Relaxed surfaces of Y2Ru5Ga9 (I4/mmm)

Miller indices refer to the conventional cell with roughly a = 6.2 Å, c = 13.6 Å. A slab's termination, or an adsorbate's site, needn't be the most stable one. Unless it was free, the lattice is the bulk crystal's, which may come from another functional.

A (103) slab (36 Ga, 20 Ru and 8 Y atoms), relaxed in RPBE with the first 24 atoms held:
64
Lattice="6.2271 0 0 0 23.1156 0 0 0 22.6349" pbc="T T F"
Ga 1.805 3.743 10.35
Ga 4.422 3.743 10.35
Ga 1.308 15.3 10.35
Ga 4.919 15.3 10.35
Ru 3.114 6.013 10.401
Ru 0 17.571 10.401
Ga 1.308 7.883 10.744
Ga 4.919 7.883 10.744
Ga 1.805 19.44 10.744
Ga 4.422 19.44 10.744
Y 0 10.534 11.317
Ga 3.114 10.534 11.317
Ga 0 22.092 11.317
Y 3.114 22.092 11.317
Ga 1.805 1.628 11.891
Ga 4.422 1.628 11.891
Ga 1.308 13.186 11.891
Ga 4.919 13.186 11.891
Ru 0 3.497 12.234
Ru 3.114 15.055 12.234
Ga 1.308 5.768 12.285
Ga 4.919 5.768 12.285
Ga 1.805 17.326 12.285
Ga 4.422 17.326 12.285
Ga 0 4.713 7.482
Y 3.114 3.926 7.77
Ga 1.79 6.828 8.191
Ga 4.437 6.828 8.191
Ga 1.391 18.391 8.369
Ga 4.837 18.391 8.369
Ga 1.333 10.814 8.558
Ga 4.895 10.814 8.558
Ga 1.788 22.433 8.569
Ga 4.439 22.433 8.569
Ru 0 8.584 8.716
Ru 3.114 20.191 8.689
Ru 3.114 9.092 9.347
Ru 0 20.664 9.31
Y 0 1.61 9.372
Ru 3.114 1.473 9.497
Y 3.114 13.068 9.49
Ru 0 12.96 9.619
Ru 0 5.558 9.872
Ru 3.114 17.125 9.891
Ru 0 15.501 12.744
Ru 3.114 3.953 12.763
Ru 3.114 19.666 13.016
Ru 0 8.037 13.138
Y 0 19.558 13.145
Ru 0 0.419 13.288
Y 3.114 7.9 13.263
Ru 3.114 11.962 13.325
Ru 3.114 0.927 13.919
Ru 0 12.435 13.946
Ga 1.325 10.193 14.066
Ga 4.902 10.193 14.066
Ga 1.781 21.812 14.077
Ga 4.446 21.812 14.077
Ga 1.723 14.235 14.266
Ga 4.504 14.235 14.266
Ga 1.324 2.682 14.444
Ga 4.903 2.682 14.444
Y 0 5.585 14.865
Ga 3.114 4.798 15.153

A (103) slab with CO added as an adsorbate (1 C, 36 Ga, 1 O, 20 Ru and 8 Y atoms), relaxed in RPBE with the first 34 atoms held:
66
Lattice="6.2271 0 0 0 23.1156 0 0 0 22.6349" pbc="T T F"
Ga 0 4.713 6.232
Y 3.114 3.926 6.52
Ga 1.79 6.828 6.941
Ga 4.437 6.828 6.941
Ga 1.391 18.391 7.119
Ga 4.837 18.391 7.119
Ga 1.333 10.814 7.308
Ga 4.895 10.814 7.308
Ga 1.788 22.433 7.319
Ga 4.439 22.433 7.319
Ru 3.114 20.191 7.439
Ru 0 8.584 7.466
Y 0 1.61 8.122
Ru 3.114 9.092 8.097
Ru 0 20.664 8.06
Ru 3.114 1.473 8.247
Y 3.114 13.068 8.24
Ru 0 12.96 8.369
Ru 0 5.558 8.622
Ru 3.114 17.125 8.641
Ga 1.805 3.743 9.1
Ga 4.422 3.743 9.1
Ga 1.308 15.3 9.1
Ga 4.919 15.3 9.1
Ru 3.114 6.013 9.151
Ru 0 17.571 9.151
Ga 1.308 7.883 9.494
Ga 4.919 7.883 9.494
Ga 1.805 19.44 9.494
Ga 4.422 19.44 9.494
Y 0 10.534 10.067
Ga 3.114 10.534 10.067
Ga 0 22.092 10.067
Y 3.114 22.092 10.067
Ga 1.762 1.607 10.573
Ga 4.465 1.605 10.572
Ga 1.326 13.165 10.589
Ga 4.899 13.164 10.589
Ru 6.225 3.493 11.034
Ru 3.113 15.043 11.036
Ga 1.341 5.739 11.085
Ga 4.886 5.739 11.092
Ga 1.806 17.305 11.242
Ga 4.42 17.305 11.241
Ru 3.113 3.929 11.525
Ru 0 15.482 11.481
Ru 3.113 19.631 11.777
Y 3.113 7.985 11.943
Y 0 19.545 11.879
Ru 0.002 0.367 12.043
Ru 3.111 11.967 12.054
Ru 6.222 8.031 12.172
Ru 3.116 0.83 12.576
Ru 6.226 12.471 12.668
Ga 1.334 10.312 12.828
Ga 4.89 10.315 12.827
Ga 1.784 21.746 12.812
Ga 4.444 21.746 12.811
Ga 1.714 14.254 13.013
Ga 4.512 14.253 13.012
Ga 1.323 2.47 13.196
Ga 4.908 2.472 13.194
Y 0.012 5.133 13.696
C 6.211 7.662 13.957
Ga 3.111 4.286 14.069
O 6.202 7.226 15.095

A (103) slab with CO added as an adsorbate (1 C, 36 Ga, 1 O, 20 Ru and 8 Y atoms), relaxed in RPBE with the first 34 atoms held:
66
Lattice="6.2271 0 0 0 23.1156 0 0 0 22.6349" pbc="T T F"
Ga 0 4.713 6.232
Y 3.114 3.926 6.52
Ga 1.79 6.828 6.941
Ga 4.437 6.828 6.941
Ga 1.391 18.391 7.119
Ga 4.837 18.391 7.119
Ga 1.333 10.814 7.308
Ga 4.895 10.814 7.308
Ga 1.788 22.433 7.319
Ga 4.439 22.433 7.319
Ru 3.114 20.191 7.439
Ru 0 8.584 7.466
Y 0 1.61 8.122
Ru 3.114 9.092 8.097
Ru 0 20.664 8.06
Ru 3.114 1.473 8.247
Y 3.114 13.068 8.24
Ru 0 12.96 8.369
Ru 0 5.558 8.622
Ru 3.114 17.125 8.641
Ga 1.805 3.743 9.1
Ga 4.422 3.743 9.1
Ga 1.308 15.3 9.1
Ga 4.919 15.3 9.1
Ru 3.114 6.013 9.151
Ru 0 17.571 9.151
Ga 1.308 7.883 9.494
Ga 4.919 7.883 9.494
Ga 1.805 19.44 9.494
Ga 4.422 19.44 9.494
Y 0 10.534 10.067
Ga 3.114 10.534 10.067
Ga 0 22.092 10.067
Y 3.114 22.092 10.067
Ga 1.765 1.604 10.574
Ga 4.462 1.603 10.574
Ga 1.337 13.133 10.591
Ga 4.89 13.133 10.591
Ru 0 3.496 10.963
Ru 3.114 15.029 11.035
Ga 1.352 5.735 11.067
Ga 4.875 5.736 11.066
Ga 1.807 17.283 11.198
Ga 4.421 17.283 11.199
Ru 3.114 3.899 11.501
Ru 0 15.477 11.477
Ru 0 8.016 11.881
Y 0 19.527 11.919
Ru 0 0.42 12.036
Y 3.113 7.911 12.017
Ru 3.113 19.582 11.999
Ru 3.114 11.933 12.076
Ru 3.114 0.925 12.612
Ru 0 12.413 12.654
Ga 1.318 10.176 12.819
Ga 4.909 10.176 12.82
Ga 1.774 21.853 12.805
Ga 4.453 21.853 12.805
Ga 1.712 14.196 13.002
Ga 4.515 14.196 13.002
Ga 1.326 2.684 13.162
Ga 4.902 2.682 13.159
Y 6.226 5.59 13.627
C 3.11 18.961 13.774
Ga 3.111 4.826 13.876
O 3.111 18.545 14.872

A (103) slab (36 Ga, 20 Ru and 8 Y atoms), relaxed in RPBE with the first 34 atoms held:
64
Lattice="6.2271 0 0 0 23.1156 0 0 0 22.6349" pbc="T T F"
Ga 0 4.713 6.232
Y 3.114 3.926 6.52
Ga 1.79 6.828 6.941
Ga 4.437 6.828 6.941
Ga 1.391 18.391 7.119
Ga 4.837 18.391 7.119
Ga 1.333 10.814 7.308
Ga 4.895 10.814 7.308
Ga 1.788 22.433 7.319
Ga 4.439 22.433 7.319
Ru 3.114 20.191 7.439
Ru 0 8.584 7.466
Y 0 1.61 8.122
Ru 3.114 9.092 8.097
Ru 0 20.664 8.06
Ru 3.114 1.473 8.247
Y 3.114 13.068 8.24
Ru 0 12.96 8.369
Ru 0 5.558 8.622
Ru 3.114 17.125 8.641
Ga 1.805 3.743 9.1
Ga 4.422 3.743 9.1
Ga 1.308 15.3 9.1
Ga 4.919 15.3 9.1
Ru 3.114 6.013 9.151
Ru 0 17.571 9.151
Ga 1.308 7.883 9.494
Ga 4.919 7.883 9.494
Ga 1.805 19.44 9.494
Ga 4.422 19.44 9.494
Y 0 10.534 10.067
Ga 3.114 10.534 10.067
Ga 0 22.092 10.067
Y 3.114 22.092 10.067
Ga 1.758 1.598 10.576
Ga 4.468 1.598 10.576
Ga 1.337 13.139 10.593
Ga 4.891 13.139 10.593
Ru 0 3.504 10.979
Ru 3.114 15.042 11.044
Ga 1.352 5.737 11.064
Ga 4.874 5.737 11.064
Ga 1.802 17.304 11.25
Ga 4.425 17.305 11.25
Ru 3.113 3.899 11.493
Ru 0 15.468 11.485
Ru 3.113 19.655 11.779
Ru 0 8.01 11.881
Y 0 19.585 11.881
Ru 6.226 0.416 12.041
Y 3.113 7.908 12.008
Ru 3.114 11.933 12.076
Ru 3.114 0.919 12.607
Ru 0 12.4 12.655
Ga 1.32 10.167 12.816
Ga 4.907 10.167 12.816
Ga 1.789 21.811 12.817
Ga 4.438 21.811 12.817
Ga 1.711 14.187 13.005
Ga 4.516 14.187 13.005
Ga 1.327 2.661 13.166
Ga 4.9 2.661 13.166
Y 0 5.56 13.621
Ga 3.115 4.767 13.891
